Relaxed structures from a DFT study of a Si dangling bond (backed by two Si and one O) near the interface of SiO2 on Si0.75Ge0.25(001) strained to Si

They can include metastable forms and reference structures, such as a clean host or a free molecule. Learned potentials proposed many of the starting structures, and made any amorphous part.

A reaction's end (Ge20H6O69Si113, charge +1, net moment 1 μB), relaxed in r2SCAN:
208
Lattice="10.8886 0 0 0 10.8886 0 0.5327 0.1803 30.2467" pbc="T T T"
O 2.88 8.012 0.066
O 8.352 2.674 0.233
Si 3.97 9.147 0.548
Si 1.658 7.025 0.591
Si 7.267 1.54 0.749
Si 4.314 4.1 0.652
Si 7.56 7.428 0.724
Si 9.468 3.755 0.78
Si 9.283 9.185 0.791
Si 0.973 0.923 0.927
Si 2.82 5.413 1.906
Si 8.393 5.538 1.924
Si 5.646 8.18 1.931
Si 2.611 10.572 1.852
Si 5.745 2.829 2.015
Si 0.168 8.181 2.009
Si 8.33 10.873 2.121
Si 0.089 2.646 2.166
H 3.702 0.751 2.415
Si 4.253 6.773 3.276
Si 1.538 4.066 3.356
Si 7.066 4.191 3.383
Si 9.746 6.781 3.391
Si 6.895 9.544 3.407
Si 9.654 1.308 3.525
Si 1.48 9.445 3.51
Si 4.484 1.595 3.556
Si 2.947 8.118 4.745
Si 8.334 8.173 4.717
Si 2.891 2.78 4.786
Si 8.348 2.774 4.792
Ge 0.17 5.395 4.799
Ge 5.582 5.445 4.755
Ge 0.133 10.838 4.876
Ge 5.6 10.866 4.868
Ge 1.55 1.376 6.198
Ge 7 1.422 6.223
Si 4.243 4.095 6.2
Si 9.688 4.057 6.217
Ge 1.574 6.799 6.187
Ge 6.982 6.838 6.167
Si 4.194 9.491 6.203
Si 9.633 9.469 6.213
Si 0.155 2.72 7.591
Si 5.585 2.751 7.582
Si 2.908 5.433 7.599
Si 8.332 5.429 7.552
Si 0.146 8.147 7.554
Si 5.59 8.184 7.568
Si 2.876 10.864 7.579
Si 8.339 10.877 7.589
Si 4.217 1.379 8.904
Si 1.544 4.055 8.933
Si 6.98 4.083 8.932
Si 9.681 6.789 8.908
Si 1.502 9.504 8.921
Si 6.949 9.533 8.93
Si 9.677 1.363 8.956
Si 4.242 6.829 8.951
Si 8.325 8.157 10.249
Si 2.909 2.728 10.306
Si 8.328 2.741 10.32
Ge 5.602 5.432 10.326
Ge 11.03 5.398 10.297
Si 2.877 8.194 10.307
Ge 5.551 10.905 10.3
Ge 11.026 10.852 10.332
Ge 1.56 1.364 11.714
Ge 6.913 1.415 11.728
Si 4.242 4.063 11.723
Si 9.68 4.06 11.731
Ge 1.536 6.785 11.7
Ge 7.003 6.829 11.727
Si 9.617 9.468 11.674
Si 4.187 9.565 11.711
Si 10.952 8.094 13.028
Si 5.576 8.231 13.021
Si 8.24 10.818 13.007
Si 11.06 2.713 13.074
Si 2.93 5.424 13.093
Si 8.357 5.426 13.123
Si 5.559 2.779 13.186
Si 2.881 10.897 13.165
Si 9.618 1.285 14.267
Si 1.432 9.422 14.33
Si 1.572 4.053 14.434
Si 4.284 6.88 14.391
Si 6.896 9.526 14.45
Si 6.994 4.132 14.528
Si 9.665 6.796 14.525
Si 4.205 1.418 14.582
Si 10.912 10.749 15.597
Si 8.39 2.647 15.721
Si 2.81 8.147 15.709
Ge 11.104 5.406 15.842
Si 8.288 8.22 15.822
Ge 5.786 5.739 15.861
Ge 5.593 10.914 15.924
Si 3.044 2.97 15.967
O 1.094 0.906 16.271
Si 10.09 3.613 17.004
Si 4.222 4.603 17.102
Si 1.825 6.572 17.145
Si 3.951 9.612 17.087
Si 9.436 9.759 17.114
Si 7.312 1.159 17.171
Si 0.826 1.997 17.442
O 2.335 2.614 17.462
Ge 6.947 7.185 17.513
O 3.042 5.605 17.666
O 8.381 10.902 17.666
H 3.02 10.537 17.791
O 5.035 3.983 18.365
H 9.658 3.976 18.365
O 10.007 8.967 18.431
O 6.818 2.015 18.467
O 1.114 7.214 18.459
Si 5.324 8.564 18.601
O 11.207 1.165 18.733
Si 6.335 3.411 19.127
O 7.56 4.482 19.171
O 9.595 6.419 19.203
Si 10.639 7.672 19.187
Si 8.013 6.038 19.394
O 5.893 9.874 19.432
O 4.738 7.534 19.743
Si 10.901 1.234 20.317
O 5.852 3.112 20.623
O 9.306 1.174 20.654
O 11.035 8.143 20.68
O 0.636 2.621 20.829
Si 5.595 10.427 20.931
O 4.613 0.814 21.011
O 7.728 6.37 20.971
O 0.684 10.793 20.97
O 3.232 3.003 21.157
Si 4.526 7.686 21.348
Si 4.678 2.373 21.444
O 7.006 10.894 21.53
O 1.562 4.981 21.565
Si 10.912 9.459 21.613
Si 1.755 3.363 21.72
O 2.999 7.287 21.692
Si 8.559 0.269 21.785
O 4.885 9.218 21.753
O 9.329 9.734 21.852
O 5.482 6.697 22.185
Si 6.982 6.148 22.4
Si 2.284 6.083 22.501
O 6.955 4.587 22.851
O 5.118 2.596 22.99
O 0.754 9.189 23.019
O 8.67 1.023 23.2
O 1.508 2.829 23.224
O 3.425 5.271 23.319
O 1.264 6.679 23.593
O 7.652 7.009 23.601
Si 6.145 3.551 23.807
H 1.991 3.217 23.96
Si 0.626 8.05 24.15
O 9.982 7.757 24.481
Si 8.018 1.243 24.648
O 7.127 2.588 24.648
O 5.315 4.433 24.887
Si 3.874 5.15 24.855
Si 8.535 7.266 24.929
O 7.127 10.829 25.08
O 2.736 4.19 25.51
O 1.361 8.547 25.482
O 9.262 1.494 25.642
O 3.965 6.601 25.552
O 8.647 5.874 25.768
O 7.939 8.432 25.896
O 5.416 8.827 25.937
H 2.838 10.576 25.9
Si 6.84 9.602 26.106
O 0.673 2.748 26.323
Si 4.495 7.679 26.638
Si 2.143 9.461 26.551
Si 10.064 2.293 26.774
Si 1.955 3.607 26.792
O 9.266 3.649 27.17
Si 8.871 5.221 27.225
O 3.227 8.467 27.274
O 2.966 2.643 27.606
O 1.074 10.06 27.613
O 6.873 10.272 27.595
O 5.158 4.133 27.71
O 1.546 4.877 27.701
O 5.315 6.83 27.766
O 10.202 1.217 27.982
O 10.065 6.044 27.99
O 5.228 1.462 28.089
O 7.497 5.348 28.064
Si 4.396 2.828 28.317
Si 5.916 5.435 28.334
Si 11.127 10.961 28.646
Si 6.103 0.249 28.717
Si 0.516 5.531 28.749
O 1.305 6.7 29.549
H 7.771 7.36 29.545
O 5.112 10.13 29.521
O 1.301 0.894 29.578
O 10.221 9.967 29.554
O 7.182 0.922 29.717
O 10.941 4.373 29.776
O 4.166 3.142 29.908
O 5.673 5.346 29.947

A reaction's end (Ge20H6O69Si113, charge +1, net moment 1 μB), relaxed in HSE06:
208
Lattice="10.8886 0 0 0 10.8886 0 0.5327 0.1803 30.2467" pbc="T T T"
O 2.827 8.191 0.181
O 8.333 2.71 0.279
Si 4.417 4.126 0.626
Si 1.669 7.096 0.598
Si 3.948 9.315 0.636
Si 1.288 1.264 0.702
Si 9.154 9.105 0.743
Si 7.255 1.563 0.762
Si 9.453 3.778 0.845
Si 7.466 7.373 0.771
Si 2.832 5.419 1.857
Si 2.827 0.029 1.978
Si 8.328 5.522 1.983
Si 0.101 8.201 1.97
Si 5.594 8.199 1.951
Si 5.683 2.768 2.053
Si 8.301 10.846 2.1
Si 0.068 2.604 2.176
Si 4.216 1.402 3.317
Si 1.516 4.069 3.313
Si 4.213 6.779 3.259
Si 1.476 9.546 3.341
Si 7.002 4.146 3.392
Si 9.708 6.806 3.375
Si 6.863 9.548 3.405
Si 9.624 1.281 3.508
Si 2.883 2.757 4.715
Ge 5.541 5.448 4.748
Si 2.878 8.17 4.662
Si 8.305 8.186 4.715
Si 8.317 2.756 4.781
Ge 0.151 5.408 4.76
Ge 0.129 10.817 4.843
Ge 5.513 10.912 4.786
Ge 1.523 1.393 6.145
Si 4.198 4.077 6.15
Ge 1.542 6.83 6.127
Ge 6.95 6.838 6.143
Si 4.162 9.502 6.134
Ge 6.936 1.407 6.169
Si 9.67 4.059 6.171
Si 9.614 9.476 6.187
Si 2.877 5.443 7.547
Si 8.312 5.426 7.525
Si 5.546 8.194 7.532
Si 11.01 8.152 7.535
Si 2.851 10.87 7.536
Si 11.017 2.725 7.562
Si 5.554 2.758 7.552
Si 8.297 10.884 7.551
Si 4.189 1.383 8.863
Si 9.639 1.371 8.912
Si 1.519 4.067 8.888
Si 6.956 4.082 8.893
Si 4.207 6.831 8.905
Si 9.655 6.791 8.875
Si 1.483 9.511 8.882
Si 6.92 9.533 8.89
Si 8.297 8.16 10.221
Si 2.886 2.737 10.273
Si 8.3 2.744 10.297
Ge 5.579 5.439 10.292
Ge 11.009 5.405 10.274
Si 2.851 8.198 10.281
Ge 5.528 10.912 10.273
Ge 10.999 10.859 10.296
Si 9.597 9.472 11.639
Ge 1.536 1.369 11.675
Ge 6.89 1.418 11.706
Si 4.222 4.067 11.687
Si 9.656 4.064 11.698
Ge 1.516 6.792 11.677
Ge 6.978 6.832 11.696
Si 4.164 9.568 11.678
Si 11.039 2.718 13.044
Si 10.935 8.109 13.012
Si 5.552 8.237 12.997
Si 8.226 10.817 12.986
Si 2.917 5.428 13.071
Si 8.336 5.43 13.096
Si 2.86 10.903 13.137
Si 5.533 2.785 13.167
Si 9.608 1.289 14.239
Si 1.422 9.434 14.315
Si 1.554 4.053 14.398
Si 4.267 6.886 14.368
Si 6.876 9.526 14.423
Si 6.974 4.138 14.498
Si 9.641 6.804 14.493
Si 4.179 1.419 14.557
Si 10.892 10.755 15.583
Si 8.374 2.65 15.684
Si 2.808 8.158 15.698
Ge 11.091 5.412 15.799
Ge 5.772 5.748 15.843
Si 8.257 8.213 15.801
Si 3.015 2.972 15.943
Ge 5.577 10.916 15.9
O 1.055 0.89 16.304
Si 10.07 3.623 16.96
Si 7.298 1.167 17.14
Si 4.203 4.602 17.075
Si 1.811 6.574 17.114
Si 3.957 9.612 17.092
Si 9.408 9.754 17.08
Si 0.798 2.013 17.445
O 2.305 2.627 17.432
Ge 6.934 7.182 17.51
O 3.023 5.605 17.631
O 8.366 10.908 17.624
H 3.02 10.542 17.776
O 5.024 3.982 18.33
H 9.623 4.01 18.308
O 6.806 2.027 18.429
O 1.093 7.215 18.418
O 9.989 8.959 18.385
Si 5.333 8.576 18.624
O 11.183 1.241 18.768
Si 6.318 3.414 19.103
O 7.544 4.482 19.144
O 9.588 6.428 19.189
Si 10.629 7.681 19.159
Si 8.014 6.027 19.391
O 5.921 9.873 19.453
O 4.757 7.547 19.767
Si 10.915 1.267 20.36
O 5.834 3.119 20.595
O 11.046 8.17 20.637
O 9.33 1.21 20.732
O 0.67 2.636 20.887
O 4.642 0.807 21.014
O 7.751 6.327 20.972
Si 5.635 10.429 20.955
O 0.698 10.805 20.962
O 3.253 2.991 21.24
Si 4.57 7.688 21.377
Si 4.707 2.36 21.462
O 1.591 4.989 21.643
Si 10.931 9.466 21.597
O 7.038 10.912 21.559
O 3.049 7.281 21.727
Si 8.591 0.271 21.839
Si 1.778 3.37 21.793
O 4.933 9.219 21.778
O 9.351 9.733 21.841
O 5.539 6.704 22.2
Si 7.027 6.125 22.413
Si 2.331 6.096 22.559
O 6.981 4.57 22.874
O 5.209 2.545 22.989
O 0.777 9.185 22.996
O 8.731 0.961 23.283
O 1.513 2.834 23.288
O 3.471 5.272 23.356
O 7.732 6.972 23.599
O 1.342 6.725 23.66
Si 6.199 3.512 23.829
H 1.959 3.24 24.035
Si 0.668 8.095 24.177
O 10.029 7.778 24.506
Si 8.085 1.219 24.728
O 7.203 2.571 24.67
O 5.33 4.361 24.898
Si 3.918 5.129 24.888
Si 8.595 7.24 24.939
O 7.182 10.819 25.162
O 2.742 4.221 25.549
O 1.375 8.663 25.494
O 4.052 6.577 25.574
O 9.313 1.457 25.751
O 8.743 5.84 25.757
O 7.951 8.382 25.9
O 5.438 8.838 25.962
H 2.839 10.634 26.111
Si 6.879 9.569 26.152
O 0.759 2.697 26.396
Si 4.539 7.672 26.657
Si 2.15 9.462 26.659
Si 2.031 3.579 26.844
Si 10.153 2.249 26.868
O 9.364 3.628 27.222
Si 8.975 5.205 27.223
O 3.243 8.416 27.284
O 3.117 2.641 27.582
O 5.3 4.163 27.665
O 6.916 10.196 27.656
O 1.62 4.788 27.824
O 5.391 6.847 27.775
O 1.089 9.969 27.78
O 10.18 6.041 27.946
O 5.363 1.463 28
O 10.344 1.198 28.098
O 7.605 5.383 28.057
Si 4.565 2.841 28.256
Si 6.025 5.463 28.327
Si 6.155 0.246 28.724
Si 0.58 5.541 28.791
Si 11.018 10.779 28.789
O 9.917 9.757 29.419
O 1.391 6.734 29.524
H 7.719 7.309 29.587
O 5.116 10.211 29.56
O 7.224 0.945 29.71
O 4.404 3.149 29.843
O 10.921 4.479 29.871
O 5.778 5.379 29.939
H 2.377 2.383 29.976
O 0.948 0.352 30.105

A reaction's end (Ge20H6O69Si113, charge +1, net moment 1 μB), relaxed in HSE06:
208
Lattice="10.8886 0 0 0 10.8886 0 0.5327 0.1803 30.2467" pbc="T T T"
O 2.82 8.14 0.156
O 8.308 2.702 0.274
Si 4.14 9.01 0.464
Si 4.342 4.105 0.645
Si 1.637 7.05 0.621
Si 1.373 1.378 0.721
Si 7.232 1.556 0.771
Si 9.437 3.768 0.829
Si 7.548 7.368 0.754
Si 9.205 9.148 0.771
H 3.619 10.236 1.373
Si 2.807 5.41 1.89
Si 5.662 2.775 2.043
Si 8.351 5.512 1.979
Si 5.674 8.101 1.984
Si 0.112 8.195 1.991
Si 8.293 10.86 2.107
Si 0.062 2.637 2.172
Si 2.642 0.225 2.271
Si 4.207 6.753 3.291
Si 4.244 1.483 3.433
Si 1.498 4.081 3.357
Si 6.996 4.149 3.392
Si 9.702 6.807 3.397
Si 1.444 9.486 3.441
Si 6.855 9.569 3.416
Si 9.631 1.282 3.513
Si 2.903 8.152 4.706
Si 8.291 8.191 4.719
Si 2.863 2.805 4.783
Si 8.319 2.761 4.771
Ge 0.135 5.419 4.792
Ge 5.547 5.435 4.768
Ge 5.513 10.908 4.825
Ge 0.107 10.831 4.878
Ge 1.517 1.398 6.185
Ge 6.949 1.417 6.189
Si 4.199 4.101 6.208
Si 9.654 4.058 6.194
Ge 1.543 6.825 6.166
Ge 6.948 6.843 6.163
Si 4.161 9.502 6.178
Si 9.595 9.476 6.215
Si 8.304 5.43 7.536
Si 11.004 8.157 7.546
Si 11.006 2.731 7.579
Si 5.557 2.757 7.567
Si 2.874 5.455 7.586
Si 5.55 8.194 7.553
Si 2.845 10.874 7.558
Si 8.293 10.89 7.57
Si 4.19 1.384 8.885
Si 9.636 1.374 8.936
Si 1.512 4.068 8.913
Si 6.952 4.087 8.915
Si 4.207 6.843 8.939
Si 9.653 6.791 8.891
Si 1.474 9.516 8.903
Si 6.917 9.539 8.913
Si 8.298 8.163 10.227
Si 2.884 2.739 10.28
Si 8.298 2.75 10.306
Ge 5.575 5.441 10.305
Ge 11.003 5.408 10.284
Si 2.846 8.208 10.292
Ge 5.524 10.913 10.285
Ge 10.995 10.863 10.309
Ge 1.536 1.372 11.689
Ge 6.889 1.421 11.717
Si 4.216 4.069 11.701
Si 9.653 4.067 11.713
Ge 1.512 6.795 11.687
Ge 6.979 6.836 11.706
Si 9.594 9.473 11.652
Si 4.16 9.573 11.695
Si 11.037 2.722 13.048
Si 10.932 8.109 13.015
Si 5.551 8.239 12.999
Si 8.222 10.821 12.989
Si 2.912 5.432 13.073
Si 8.334 5.433 13.101
Si 2.857 10.906 13.146
Si 5.53 2.787 13.169
Si 9.607 1.289 14.243
Si 1.418 9.434 14.32
Si 1.552 4.057 14.404
Si 4.266 6.888 14.371
Si 6.873 9.528 14.426
Si 6.972 4.139 14.502
Si 9.64 6.805 14.499
Si 4.179 1.423 14.564
Si 10.892 10.757 15.581
Si 8.372 2.651 15.684
Si 2.806 8.159 15.697
Ge 11.088 5.414 15.804
Ge 5.769 5.748 15.841
Si 8.259 8.219 15.798
Si 3.015 2.976 15.942
Ge 5.575 10.918 15.9
O 1.062 0.892 16.296
Si 10.069 3.621 16.962
Si 7.297 1.167 17.138
Si 4.201 4.604 17.075
Si 1.811 6.574 17.113
Si 3.954 9.614 17.091
Si 9.408 9.758 17.079
Si 0.801 2.012 17.436
O 2.306 2.628 17.434
Ge 6.932 7.185 17.502
O 3.022 5.607 17.636
O 8.364 10.91 17.628
H 3.019 10.541 17.783
O 5.02 3.985 18.334
H 9.622 4 18.313
O 6.804 2.027 18.429
O 1.094 7.218 18.42
O 9.986 8.962 18.388
Si 5.333 8.576 18.615
O 11.192 1.229 18.757
Si 6.317 3.416 19.098
O 7.542 4.484 19.145
O 9.587 6.427 19.184
Si 10.626 7.681 19.152
Si 8.01 6.032 19.377
O 5.92 9.87 19.454
O 4.757 7.547 19.762
Si 10.911 1.259 20.343
O 5.836 3.117 20.593
O 11.038 8.163 20.636
O 9.323 1.199 20.705
O 0.655 2.629 20.879
O 4.637 0.805 21.016
O 7.747 6.338 20.962
Si 5.629 10.427 20.951
O 0.691 10.802 20.962
O 3.246 2.986 21.217
Si 4.701 2.362 21.449
Si 4.566 7.689 21.368
O 1.59 4.981 21.625
Si 10.922 9.461 21.589
O 7.031 10.911 21.563
O 3.046 7.276 21.72
Si 8.586 0.27 21.819
Si 1.773 3.361 21.772
O 4.925 9.218 21.777
O 9.343 9.731 21.84
O 5.532 6.706 22.2
Si 7.023 6.132 22.398
Si 2.33 6.086 22.54
O 6.98 4.577 22.863
O 5.188 2.562 22.983
O 0.764 9.176 22.991
O 8.737 0.979 23.257
O 1.516 2.828 23.272
O 3.466 5.262 23.346
O 1.337 6.707 23.644
O 7.727 6.978 23.59
Si 6.192 3.523 23.812
H 1.984 3.225 24.01
Si 0.666 8.076 24.16
O 10.035 7.748 24.512
Si 8.071 1.223 24.692
O 7.191 2.575 24.652
O 5.338 4.374 24.896
Si 3.919 5.129 24.875
Si 8.586 7.241 24.928
O 7.158 10.818 25.1
O 1.385 8.639 25.475
O 2.759 4.212 25.55
O 4.046 6.58 25.559
O 9.281 1.449 25.741
O 8.698 5.852 25.77
O 7.96 8.403 25.88
O 5.445 8.829 25.975
H 2.868 10.615 26.04
Si 6.881 9.583 26.111
O 0.713 2.737 26.335
Si 4.531 7.665 26.65
Si 2.163 9.464 26.613
Si 10.124 2.268 26.833
Si 1.987 3.597 26.819
O 9.322 3.631 27.206
Si 8.922 5.204 27.229
O 3.244 8.425 27.275
O 3.015 2.628 27.608
O 6.94 10.26 27.598
O 5.225 4.123 27.693
O 1.104 10.004 27.719
O 1.569 4.824 27.775
O 5.346 6.824 27.788
O 10.113 6.04 27.978
O 10.354 1.236 28.071
O 5.259 1.437 28.066
O 7.543 5.348 28.058
Si 4.458 2.822 28.293
Si 5.965 5.426 28.334
Si 6.153 0.243 28.694
Si 0.536 5.531 28.783
Si 11.109 10.863 28.752
O 1.346 6.709 29.547
O 10.058 9.869 29.49
O 5.163 10.082 29.473
H 7.732 7.32 29.581
O 7.181 0.93 29.723
O 10.909 4.43 29.839
O 1.19 0.535 29.926
O 4.241 3.151 29.872
O 5.711 5.346 29.944
